Relaxed structures: amorphous SiO2/HfO2 with an oxide layer of 75% W and 25% La

Each slab has the added oxide between SiO2 below and HfO2 above. Learned potentials melted, quenched and relaxed it. DFT then relaxed only its middle, for up to 12 steps.

A slab (Hf24La2O117Si24W6), relaxed in r2SCAN:
173
Lattice="10.5 0 0 0 10.5 0 0 0 31" pbc="T T F"
O 3.967 4.629 5.408
O 3.258 1.998 5.643
O 1.226 3.705 5.699
O 4.621 7.228 5.74
Si 2.859 3.557 6.003
O 6.643 5.344 6.071
Si 5.016 5.669 6.154
O 6.356 9.007 6.405
O 9.648 1.973 6.471
O 9.304 4.615 6.451
O 8.404 7.239 6.508
O 3.869 9.921 6.459
O 8.76 9.915 6.632
Si 10.417 3.417 6.681
Si 4.815 8.59 6.674
Si 8.084 5.656 6.835
Si 3.644 0.997 6.889
Si 7.81 8.662 7.037
Si 8.967 0.831 7.42
O 5.014 1.647 7.478
O 2.965 3.715 7.614
O 4.716 5.544 7.732
O 2.458 1.23 8.032
O 7.546 1.38 7.978
O 0.539 3.223 8.2
O 4.599 8.04 8.204
O 2.336 6.853 8.388
O 8.011 5.58 8.464
Si 6.07 1.26 8.625
Si 2.073 2.758 8.566
Si 3.93 6.607 8.63
O 9.85 0.458 8.714
O 7.625 8.585 8.67
O 5.637 10.237 8.994
O 10.43 6.488 9.188
Si 6.167 8.799 9.332
O 0.984 8.976 9.28
Si 1.211 7.389 9.463
Si 9.104 5.613 9.748
O 5.971 2.217 9.912
O 2.829 3.138 9.903
Si 0.011 10.132 9.964
O 4.154 6.257 10.152
O 9.732 4.228 10.363
O 5.832 8.166 10.683
O 0.814 0.664 10.917
O 8.091 6.125 10.912
O 1.751 7.023 10.934
O 9.386 9.344 10.855
Si 3.136 6.39 11.448
Si 5.859 2.585 11.524
Si 2.936 3.402 11.496
O 1.396 3.065 11.79
Si 10.404 3.774 11.818
O 6.561 4.047 11.782
O 4.278 2.635 11.933
O 3.089 4.918 12.021
Si 7.258 5.489 12.193
O 6.497 1.312 12.276
O 9.73 2.378 12.336
Si 5.329 7.93 12.262
O 3.792 7.467 12.418
Si 0.452 1.214 12.492
Si 9.247 9.235 12.512
O 6.192 6.637 12.639
O 0.115 5.107 12.654
O 5.29 9.411 12.824
O 9.662 7.732 12.98
O 7.745 9.589 12.956
O 10.203 10.373 13.08
Si 6.427 0.006 13.263
O 8.222 5.369 13.456
O 1.528 1.399 13.651
W 9.843 6.211 14.136
O 6.071 0.412 14.733
O 1.147 6.607 14.697
O 10.023 4.574 15.217
O 2.466 9.038 15.391
O 3.878 3.653 15.506
O 9.095 6.974 15.501
O 9.692 9.5 15.551
La 1.033 0.58 15.727
O 6.795 7.967 15.891
O 9.391 1.933 16.031
O 7.25 4.033 16.009
W 2.252 7.41 15.984
O 3.824 6.636 16.091
O 3.439 1.045 16.282
W 8.92 3.61 16.306
W 8.233 8.916 16.441
Hf 5.345 0.18 16.603
W 3.761 2.811 16.985
O 7.429 10.415 16.958
O 5.421 1.916 17.458
La 5.863 6.074 17.47
O 2.001 3.039 17.62
O 1.558 7.532 17.605
O 4.912 9.189 17.824
O 9.167 4.052 18.009
O 8.809 8.243 17.964
O 1.724 10.057 17.995
O 4.551 4.153 18.09
O 4.608 6.652 19.288
W 1.391 9.008 19.346
O 6.854 4.766 19.482
O 3.501 2.067 19.601
O 10.306 2.198 19.631
O 6.993 7.447 19.586
O 10.197 10.044 19.56
Hf 1.638 3.24 19.674
Hf 5.254 8.665 19.696
O 6.953 9.943 19.672
O 0.081 7.652 19.765
O 6.93 2.327 19.854
O 3.024 8.396 19.878
Hf 8.656 3.547 20.003
Hf 5.152 3.556 20.008
Hf 8.599 8.801 20.001
O 0.279 4.671 20.117
O 3.025 4.555 20.313
O 1.697 10.23 20.876
O 4.937 10.218 21.044
Hf 10.321 0.885 21.148
Hf 6.859 6.108 21.13
Hf 3.57 6.318 21.067
Hf 6.847 0.825 21.165
Hf 3.394 0.94 21.235
Hf 10.381 6.242 21.224
O 8.596 5.014 21.356
O 5.216 4.95 21.467
O 8.625 10.245 21.495
O 1.634 2.216 21.583
O 8.67 7.502 21.614
O 5.108 2.196 21.674
O 8.718 2.255 21.66
O 1.709 6.988 21.703
O 5.228 7.54 21.651
O 3.425 1.032 23.315
O 6.922 1.034 23.314
O 10.42 1.032 23.311
O 3.424 6.282 23.314
O 6.918 6.283 23.316
O 10.423 6.281 23.311
O 3.426 3.559 23.506
O 6.919 3.56 23.508
O 10.424 3.557 23.506
O 3.425 8.809 23.507
O 6.921 8.811 23.505
O 10.422 8.809 23.506
Hf 1.675 2.443 23.794
Hf 5.172 2.442 23.798
Hf 8.671 2.444 23.795
Hf 1.673 7.695 23.792
Hf 5.173 7.692 23.796
Hf 8.672 7.695 23.795
Hf 3.424 5.029 24.897
Hf 6.922 5.028 24.899
Hf 10.424 5.029 24.894
Hf 3.425 10.278 24.898
Hf 6.923 10.28 24.897
Hf 10.424 10.282 24.895
O 1.669 1.075 25.268
O 5.176 1.073 25.274
O 8.675 1.073 25.27
O 1.676 3.881 25.321
O 5.171 3.879 25.329
O 8.672 3.879 25.321
O 1.67 6.323 25.264
O 5.173 6.322 25.272
O 8.674 6.32 25.265
O 1.675 9.133 25.319
O 5.174 9.13 25.325
O 8.672 9.131 25.321

A slab (Hf24La2O117Si24W6), relaxed in r2SCAN:
173
Lattice="10.5 0 0 0 10.5 0 0 0 31" pbc="T T F"
O 2.502 4.258 5.386
O 5.231 5.897 5.608
O 10.445 3.09 5.804
Si 3.899 4.96 6.035
O 7.493 2.953 6.23
O 7.966 6.501 6.265
Si 1.437 3.488 6.399
O 4.702 3.563 6.363
Si 9.06 3.06 6.745
Si 6.396 6.218 6.752
O 0.376 6.528 6.777
O 3.147 6.063 7.008
O 2.119 2.193 7.063
Si 6.14 3.351 7.112
Si 9.309 6.097 7.147
O 9.16 4.525 7.389
O 5.918 7.503 7.608
O 6.425 4.864 7.689
Si 1.668 5.991 7.698
O 9.197 1.808 7.778
O 1.319 4.409 7.759
O 5.834 2.175 8.182
O 5.696 10.062 8.346
O 3.481 0.656 8.428
Si 2.323 1.757 8.615
O 9.209 6.753 8.596
Si 5.029 0.92 8.846
Si 6.169 8.598 8.767
O 7.749 8.847 8.959
O 0.892 1.212 9.137
O 1.892 6.64 9.178
Si 9.854 1.72 9.26
O 2.92 2.793 9.738
Si 8.635 7.718 9.717
O 9.893 3.141 9.995
O 9.094 0.628 10.146
O 5.49 8.118 10.161
O 4.979 1.33 10.455
O 9.671 8.567 10.613
Si 1.671 6.175 10.739
O 7.693 6.831 10.7
O 0.297 5.359 10.921
Si 3.569 1.948 10.988
O 2.57 0.682 11.209
Si 6.252 7.24 11.306
Si 9.399 10.03 11.274
Si 10.152 3.929 11.389
O 2.888 5.33 11.46
O 1.59 7.555 11.593
O 5.383 5.949 11.666
O 0.233 10.332 12.137
O 8.069 10.095 12.197
O 0.838 3.197 12.302
O 8.85 3.919 12.276
O 3.456 2.765 12.387
Si 1.752 0.166 12.474
Si 4.06 5.702 12.55
O 6.423 8.093 12.661
Si 2.191 7.9 13.042
O 2.631 9.459 13.101
Si 2.061 2.817 13.27
O 3.494 7.014 13.327
Si 7.467 9.119 13.332
O 1.817 1.241 13.712
O 4.493 4.703 13.741
O 8.805 8.29 13.797
O 9.905 5.609 14.128
O 1.092 7.899 14.22
O 6.304 2.712 14.302
La 8.744 3.329 14.461
O 6.661 9.849 14.516
O 2.079 3.654 14.642
O 9.297 1.018 14.697
W 9.88 7.18 14.83
W 5.585 4.059 15.157
O 7.091 4.917 15.393
O 4.496 8.765 15.65
La 2.4 10.006 15.888
O 4.728 0.745 16.004
O 4.629 5.881 16.121
O 8.683 7.026 16.108
Si 1.711 3.38 16.248
W 5.806 9.771 16.224
O 0.127 9.892 16.341
W 9.205 0.558 16.43
O 0.134 3.128 16.387
O 0.613 6.935 16.396
O 8.243 2.223 16.703
O 5.047 3.289 16.701
O 7.846 9.968 16.663
O 2.57 2.137 16.77
O 2.197 4.741 17.068
O 6.282 8.181 17.248
W 3.502 6.022 17.444
O 2.868 7.63 17.422
O 9.331 5.024 17.656
Hf 4.24 1.651 17.913
W 10.085 6.597 17.854
O 2.892 10.491 17.993
O 5.682 0.143 18.11
O 9.778 0.977 18.296
Hf 9.313 3.067 18.262
Si 7.281 7.667 18.376
O 8.948 7.953 18.371
O 7.111 6.112 18.712
O 4.361 5.804 19.017
O 0.687 6.403 19.184
O 4.776 3.188 19.374
O 0.309 3.336 19.451
O 7.711 3.423 19.576
O 7.087 8.53 19.735
Hf 6.081 4.77 19.809
O 0.702 8.902 19.78
O 4.246 8.781 19.883
Hf 2.484 9.929 19.888
O 7.776 0.553 20.079
O 3.977 0.913 20.086
Hf 5.882 10.222 20.227
Hf 9.768 10.424 20.195
O 1.176 0.871 20.475
O 5.961 6.362 21.182
O 9.383 6.527 21.207
Hf 4.329 2.511 21.303
Hf 0.598 2.711 21.284
O 2.439 6.489 21.291
Hf 0.687 7.451 21.26
Hf 7.783 2.272 21.355
Hf 4.142 7.481 21.378
Hf 7.721 7.517 21.439
O 5.945 1.252 21.609
O 9.555 1.297 21.601
O 2.51 3.367 21.729
O 5.952 3.791 21.68
O 9.336 9.027 21.705
O 2.487 9.006 21.8
O 9.372 3.706 21.863
O 5.952 8.952 21.874
O 0.691 2.552 23.443
O 4.189 2.552 23.444
O 7.691 2.554 23.442
O 0.692 7.802 23.445
O 4.19 7.802 23.446
O 7.694 7.803 23.445
O 0.697 5.079 23.64
O 4.196 5.079 23.64
O 7.696 5.081 23.637
O 0.695 10.328 23.639
O 4.194 10.328 23.64
O 7.695 10.329 23.637
Hf 2.445 3.964 23.929
Hf 5.946 3.965 23.927
Hf 9.445 3.966 23.927
Hf 2.444 9.214 23.931
Hf 5.945 9.216 23.929
Hf 9.444 9.215 23.93
Hf 0.695 1.301 25.027
Hf 4.196 1.301 25.028
Hf 7.696 1.302 25.026
Hf 4.197 6.549 25.03
Hf 0.697 6.55 25.03
Hf 7.697 6.55 25.029
O 2.442 2.594 25.402
O 5.942 2.595 25.398
O 9.442 2.595 25.399
O 2.442 7.844 25.405
O 5.943 7.845 25.401
O 9.445 7.845 25.403
O 2.446 0.153 25.454
O 5.947 0.154 25.452
O 9.445 0.153 25.453
O 2.448 5.402 25.454
O 5.948 5.404 25.453
O 9.446 5.404 25.453

A slab (Hf24La2O117Si24W6), relaxed in r2SCAN:
173
Lattice="10.5 0 0 0 10.5 0 0 0 30" pbc="T T F"
O 4.016 4.548 5.071
O 9.2 5.596 5.143
O 1.372 5.433 5.19
O 3.246 7.139 5.25
O 5.059 8.904 5.151
O 6.581 5.103 5.277
O 7.426 7.683 5.316
O 5.934 2.507 5.434
O 7.062 10.428 5.389
O 8.515 2.015 5.538
O 2.529 9.743 5.529
O 0.161 3.307 5.71
Si 5.436 4.038 5.742
Si 2.9 5.617 5.658
Si 7.759 6.128 5.725
O 0.315 0.647 5.84
Si 3.629 8.592 5.822
Si 6.535 8.962 5.817
Si 0.003 4.905 5.864
Si 7.073 1.446 5.968
Si 9.963 1.967 6.24
Si 1.467 10.311 6.613
O 2.956 5.472 7.283
O 7.894 6.068 7.336
O 0.84 8.974 7.332
O 5.168 4.098 7.357
O 10.377 5.223 7.463
O 3.792 8.636 7.458
O 6.391 8.9 7.456
O 7.075 1.338 7.587
O 2.117 0.875 7.687
O 5.305 6.587 7.817
O 9.82 1.981 7.86
Si 4.356 5.309 8.082
O 4.625 1.343 8.166
Si 5.158 8.145 8.199
Si 9.157 5.873 8.315
Si 0.07 8.679 8.735
Si 6.097 1.596 8.834
O 9.659 7.346 8.792
Si 3.187 1.153 8.886
O 9.691 10.022 8.952
Si 9.816 1.111 9.207
O 6.509 3.041 9.483
O 8.644 4.866 9.483
O 4.05 5.254 9.652
O 5.071 8.285 9.787
O 3.193 2.462 9.877
O 1.129 8.546 9.943
O 3.037 10.394 9.892
O 6.106 0.501 10.03
O 0.609 1.534 10.101
O 8.568 1.44 10.159
Si 7.445 4.115 10.29
O 6.407 5.213 10.813
Si 2.101 9.463 10.838
Si 4.819 5.288 11.082
Si 4.664 8.231 11.362
Si 3.503 2.579 11.48
Si 5.838 0.461 11.626
O 8.08 3.441 11.631
O 3.109 8.534 11.648
Si 0.832 1.381 11.721
Si 8.437 1.868 11.719
O 4.156 4.022 11.867
O 4.752 6.697 11.879
O 1.248 10.329 11.911
O 4.572 1.435 11.962
O 5.555 9.414 12.055
O 2.049 2.345 12.192
O 7.194 1.035 12.36
O 9.886 1.648 12.433
O 1.022 5.388 13.235
O 0.669 7.89 14.588
O 7.708 9.832 14.735
W 0.83 6.129 14.753
O 1.102 1.036 14.95
O 5.363 7.445 14.919
O 8.844 2.101 15.105
O 9.489 5.963 15.111
O 2.62 6.046 15.532
La 8.995 8.288 15.509
O 6.663 5.165 15.653
O 5.251 0.467 15.752
Hf 7.264 0.707 15.998
W 10.266 1.393 15.96
W 5.761 6.523 16.293
O 0.789 4.991 16.516
O 9.414 10.469 16.665
La 8.689 4.363 16.753
O 3.136 3.486 16.973
O 7.13 2.467 17.146
W 2.502 5.147 17.183
O 4.363 5.793 17.234
O 4.076 8.591 17.218
O 0.027 2.604 17.27
O 7.072 7.429 17.254
W 4.666 10.291 17.327
O 3.124 0.684 17.442
O 6.692 10.035 17.604
O 10.089 7.737 17.808
O 2.284 6.379 18.618
O 5.112 1.329 18.689
Hf 3.237 2.345 18.767
O 7.341 4.726 18.756
O 9.778 4.66 18.838
Hf 6.652 2.836 19.043
O 1.417 1.372 19.079
O 1.849 3.959 19.058
Hf 6.855 8.473 19.131
O 4.932 9.469 19.247
O 8.764 9.569 19.223
O 4.79 3.762 19.29
O 1.432 8.958 19.347
O 8.614 2.099 19.382
Hf 0.006 2.804 19.446
Hf 3.458 7.982 19.498
W 10.15 8.212 19.495
O 5.399 7.012 19.633
O 8.315 7.225 19.905
Hf 8.611 5.278 20.341
O 0.125 6.732 20.485
Hf 1.696 5.329 20.619
Hf 1.553 0.157 20.689
Hf 5.062 0.357 20.748
Hf 8.55 0.5 20.744
O 3.325 1.378 20.663
Hf 4.972 5.24 20.656
O 6.689 1.526 20.787
O 3.26 6.631 20.921
O 10.381 1.393 21.022
O 6.82 9.451 21.031
O 10.394 4.133 21.13
O 6.821 4.367 21.129
O 3.297 9.345 21.119
O 3.278 4.171 21.231
O 10.265 9.396 21.157
O 1.563 0.079 22.799
O 5.066 0.078 22.797
O 8.563 0.079 22.802
O 1.565 5.327 22.788
O 5.066 5.328 22.787
O 8.565 5.327 22.786
O 1.565 2.798 22.986
O 5.062 2.799 22.987
O 8.563 2.8 22.988
O 1.565 8.053 22.991
O 5.063 8.052 22.991
O 8.564 8.052 22.992
Hf 3.314 3.912 23.271
Hf 6.813 3.914 23.269
Hf 10.314 3.913 23.268
Hf 3.315 9.165 23.281
Hf 6.814 9.166 23.282
Hf 10.314 9.167 23.284
Hf 1.564 1.33 24.381
Hf 5.063 1.327 24.38
Hf 8.562 1.331 24.383
Hf 1.564 6.574 24.373
Hf 5.063 6.575 24.373
Hf 8.563 6.574 24.374
O 3.315 5.278 24.744
O 6.816 5.28 24.744
O 10.313 5.279 24.744
O 3.318 0.031 24.755
O 6.812 0.032 24.758
O 10.315 0.033 24.759
O 3.312 2.473 24.802
O 6.812 2.475 24.799
O 10.314 2.475 24.798
O 3.312 7.719 24.803
O 6.812 7.72 24.802
O 10.314 7.719 24.802

A slab (Hf24La2O117Si24W6), relaxed in r2SCAN:
173
Lattice="10.5 0 0 0 10.5 0 0 0 31" pbc="T T F"
O 6.726 3.791 5.421
O 4.233 2.712 5.491
O 1.91 1.123 5.881
O 9.252 4.657 5.918
Si 5.255 3.833 6.107
O 4.84 5.424 6.085
O 0.233 6.815 6.235
O 0.331 9.541 6.256
Si 3.357 1.663 6.408
Si 7.985 3.82 6.449
O 4.16 0.255 6.635
O 8.543 8.26 6.71
O 8.288 2.269 6.768
Si 10.364 5.351 6.873
Si 10.164 8.204 6.87
Si 1.011 0.326 6.982
O 1.026 4.237 7.016
O 6.202 9.382 7.109
O 4.175 7.852 7.241
Si 4.406 6.244 7.451
Si 4.647 9.438 7.489
O 10.489 1.35 7.688
O 2.946 2.609 7.689
O 5.408 3.419 7.703
O 7.623 4.59 7.84
O 3.037 5.492 7.842
Si 7.622 9.087 7.763
Si 8.918 1.454 8.006
Si 2.288 4.052 8.017
O 8.337 10.475 8.1
O 1.908 10.267 8.207
O 9.9 5.67 8.405
O 10.433 8.205 8.484
Si 6.268 4.406 8.693
O 5.475 5.844 8.66
O 4.267 9.809 9.03
O 7.386 8.302 9.148
O 8.599 2.178 9.404
Si 10.288 6.881 9.411
Si 2.758 10.349 9.579
O 2.147 4.012 9.761
O 1.235 6.5 9.996
O 3.038 1.381 10.07
O 6.558 3.742 10.117
Si 8.404 8.451 10.445
O 9.125 6.981 10.48
O 9.517 9.636 10.568
Si 7.706 2.684 10.656
O 1.775 9.755 10.744
Si 2.289 2.555 10.844
O 0.695 2.315 11.017
Si 1.785 5.356 10.964
O 7.098 1.455 11.45
O 8.798 3.567 11.494
Si 0.349 9.563 11.612
O 3.039 5.932 11.699
O 7.633 8.351 11.833
O 0.595 4.748 11.887
Si 10.305 3.302 11.991
O 5.248 7.147 11.969
O 3.031 3.219 12.052
O 0.276 8.136 12.271
O 5.663 9.812 12.357
Si 6.202 8.276 12.593
O 0.118 0.187 12.78
Si 4.265 6.108 12.776
O 5.363 2.173 13.225
O 4.861 4.682 13.155
W 6.45 0.771 13.271
O 10.248 2.674 13.462
La 9.251 7.146 13.684
O 8.264 0.89 13.751
Si 9.903 1.135 13.898
W 3.787 3.164 14.006
O 2.735 1.819 14.13
O 3.778 6.87 14.129
O 6.68 7.93 14.068
O 0.992 6.984 14.488
O 5.899 0.123 14.793
O 2.748 4.508 14.757
O 8.668 5.25 14.98
O 10.32 0.874 15.415
W 2.26 6.285 15.439
O 4.738 2.839 15.618
O 8.973 7.576 15.941
La 5.19 8.268 15.879
O 6.508 6.151 16.343
W 8.246 6.045 16.542
O 3.026 7.523 16.457
O 1.255 5.565 16.734
O 0.731 2.887 16.932
Si 10.48 1.463 16.96
O 6.796 9.649 17.163
W 4.997 2.564 17.453
O 6.729 3.031 17.597
O 8.991 1.565 17.698
O 9.06 4.732 17.7
O 4.379 0.934 17.835
O 3.924 3.868 17.94
O 0.615 0.417 18.012
O 5.351 7.674 18.198
Hf 0.673 4.383 18.286
O 8.013 7.229 18.336
W 6.842 8.761 18.652
Hf 8.327 3.152 18.928
Hf 9.764 0.456 19.535
O 10.361 2.853 19.543
O 2.154 5.016 19.47
O 8.352 9.457 19.531
O 10.381 5.898 19.631
O 5.228 2.431 19.661
O 2.657 2.268 19.844
O 3.079 9.333 19.805
O 4.929 5.727 19.915
O 0.262 9.132 19.86
O 5.66 9.457 19.874
Hf 3.914 0.649 20.127
Hf 9.407 7.566 20.052
Hf 4.271 7.696 20.107
O 7.984 1.567 20.179
Hf 3.822 4.001 20.159
O 7.431 4.116 20.462
O 7.796 7.064 21.001
O 2.536 7.301 21.152
Hf 6.488 2.304 21.331
Hf 1.236 2.389 21.345
Hf 1.206 5.652 21.311
Hf 1.593 9.168 21.318
Hf 6.419 5.749 21.357
O 10.436 0.724 21.474
O 2.474 0.51 21.576
O 5.177 0.83 21.702
O 2.564 4.067 21.721
O 5.254 3.949 21.811
O 0.02 4.038 21.843
O 5.206 7.423 21.785
O 0.03 7.461 21.788
O 1.173 2.283 23.437
O 6.423 2.286 23.437
O 1.171 5.774 23.439
O 6.422 5.776 23.439
O 1.169 9.275 23.435
O 6.419 9.28 23.433
O 3.895 2.276 23.637
O 9.144 2.278 23.631
O 3.893 5.774 23.638
O 9.143 5.777 23.635
O 3.89 9.272 23.631
O 9.142 9.278 23.625
Hf 5.004 0.524 23.919
Hf 10.256 0.527 23.917
Hf 5.01 4.026 23.925
Hf 10.259 4.027 23.921
Hf 5.005 7.524 23.921
Hf 10.256 7.526 23.918
Hf 2.421 2.273 25.024
Hf 7.671 2.276 25.021
Hf 2.419 5.771 25.026
Hf 7.671 5.777 25.024
Hf 2.418 9.27 25.022
Hf 7.67 9.276 25.017
O 1.123 0.528 25.391
O 3.563 0.518 25.444
O 6.374 0.53 25.39
O 8.815 0.524 25.442
O 1.126 4.026 25.399
O 6.377 4.029 25.4
O 8.818 4.025 25.445
O 1.122 7.523 25.394
O 3.564 7.524 25.449
O 6.375 7.531 25.392
O 8.815 7.53 25.443
O 3.569 4.022 25.451

A slab (Hf24La2O117Si24W6), relaxed in r2SCAN:
173
Lattice="10.5 0 0 0 10.5 0 0 0 31" pbc="T T F"
O 2.177 1.953 5.24
O 4.917 3.121 5.502
O 10.025 1.533 5.658
O 7.594 2.522 5.754
O 1.139 9.95 5.76
O 7.888 10.375 5.887
Si 1.027 1.058 6.018
Si 3.613 2.255 6.013
O 4.228 0.771 6.187
Si 8.544 1.323 6.303
Si 6.32 3.353 6.339
O 6.665 4.953 6.347
O 7.317 7.693 6.284
O 0.892 7.412 6.499
O 9.104 5.886 6.62
O 3.289 8.769 6.638
O 0.946 4.78 6.841
Si 1.653 8.799 6.807
Si 7.544 6.204 6.927
Si 7.343 9.203 6.887
Si 0.102 6.146 7.149
Si 4.272 9.977 7.157
O 3.107 3.1 7.313
O 5.803 9.532 7.279
O 1.308 1.248 7.624
O 6.145 2.661 7.818
Si 2.081 4.221 7.848
O 8.712 1.345 7.947
O 3.034 5.487 8.204
O 8.376 9.32 8.167
O 1.35 9.315 8.349
O 3.615 0.023 8.542
O 7.179 6.339 8.506
Si 2.012 0.276 8.735
O 10.498 6.438 8.728
Si 8.544 0.18 9.071
O 1.459 3.582 9.18
Si 5.67 3.043 9.318
O 5.044 4.52 9.33
O 4.804 7.117 9.252
Si 3.999 5.733 9.473
Si 6.339 6.93 9.717
O 7.188 0.282 9.966
O 4.514 2.118 10.012
O 7.068 8.258 10.128
O 9.68 0.468 10.176
O 1.815 0.704 10.255
O 6.977 3.052 10.284
Si 10.238 6.242 10.329
O 8.851 5.438 10.586
Si 1.281 3.732 10.771
O 0.881 5.294 10.995
O 3.46 5.849 11.017
Si 6.888 9.581 11.02
O 6.359 5.996 11.057
O 0.007 2.837 11.174
O 10.084 7.65 11.169
Si 9.797 1.423 11.509
Si 4.011 2.314 11.548
O 2.716 3.36 11.516
O 5.421 9.716 11.552
Si 1.875 0.216 11.807
Si 7.748 5.572 11.759
Si 7.048 2.809 11.891
O 8.299 1.754 12.142
O 8.141 9.352 12.081
O 2.394 9.271 12.192
O 3.283 1.049 12.309
O 5.454 2.573 12.334
O 0.406 0.598 12.402
Si 9.096 8.081 12.403
O 7.518 4.213 12.595
O 8.216 6.741 12.785
W 3.348 6.131 12.895
Hf 4.191 9.572 13.14
O 1.775 6.568 13.342
O 4.391 7.534 13.303
O 6.051 0.078 13.849
O 9.82 8.406 13.834
O 0.544 2.843 14.018
O 3.822 4.867 14.055
O 7.294 2.567 14.888
O 3.655 10.14 14.87
W 6.885 0.854 15.192
W 9.443 7.694 15.531
O 9.892 5.998 15.567
W 0.84 2.856 15.701
O 8.234 10.343 15.723
O 4.102 2.608 15.846
O 1.918 4.298 15.928
O 7.744 7.521 15.991
O 1.771 1.408 16.111
La 7.859 4.559 16.069
O 5.577 4.957 16.077
W 3.912 4.324 16.218
O 9.645 2.829 16.432
O 5.81 0.728 16.616
O 3.368 6.453 16.611
Hf 3.616 0.484 16.674
O 10.223 8.538 16.853
O 4.704 8.942 17.147
O 2.286 9.398 17.199
W 3.33 7.849 17.709
La 7.08 9.241 17.908
O 3.736 4.112 17.977
O 7.884 3.833 18.206
O 0.16 0.851 18.334
Hf 9.444 2.362 18.546
O 3.682 0.9 18.61
O 0.464 3.702 18.556
Hf 0.718 9.535 18.652
O 1.738 7.575 18.794
O 7.976 0.882 19.083
O 4.189 7.528 19.277
O 7.048 7.632 19.381
O 9.571 8.901 19.543
O 9.171 5.873 19.714
O 5.597 9.922 19.914
Hf 3.752 4.027 20.037
O 5.646 4.536 19.951
Hf 7.563 4.604 20.094
Hf 0.362 4.834 20.11
O 2.304 5.359 20.17
O 1.956 9.704 20.252
Hf 3.697 0.408 20.517
O 9.175 3.187 20.487
O 2.631 2.434 20.642
Hf 7.069 0.493 20.748
O 5.605 1.897 20.921
Hf 2.503 7.609 20.874
Hf 8.893 7.647 20.86
Hf 5.683 7.959 20.981
O 0.456 6.757 21.334
O 7.311 6.325 21.399
O 4.156 6.451 21.431
O 3.955 9.009 21.496
O 7.483 9.104 21.508
O 0.51 4.087 22.066
O 4.001 3.909 22.226
O 7.459 3.924 22.179
O 3.799 1.304 22.521
O 7.674 1.447 22.5
O 0.442 1.627 22.57
Hf 2.206 2.826 22.687
Hf 5.72 2.917 22.724
Hf 9.296 2.916 22.736
O 2.223 7.362 23.117
O 5.725 7.361 23.111
O 9.238 7.358 23.116
Hf 0.495 5.824 23.315
Hf 3.995 5.828 23.314
Hf 7.5 5.825 23.313
O 2.244 4.839 23.812
O 5.745 4.841 23.811
O 9.244 4.835 23.821
O 2.228 9.932 23.793
O 5.734 9.934 23.782
O 9.228 9.928 23.796
Hf 0.474 0.531 24.341
Hf 3.975 0.533 24.33
Hf 7.476 0.533 24.342
O 2.234 1.869 24.496
O 5.732 1.869 24.498
O 9.235 1.865 24.514
Hf 2.231 8.264 24.922
Hf 5.732 8.269 24.917
Hf 9.234 8.261 24.924
O 0.485 7.01 25.06
O 3.984 7.014 25.054
O 7.485 7.016 25.051
O 0.48 9.451 25.642
O 3.987 9.455 25.634
O 7.474 9.454 25.642
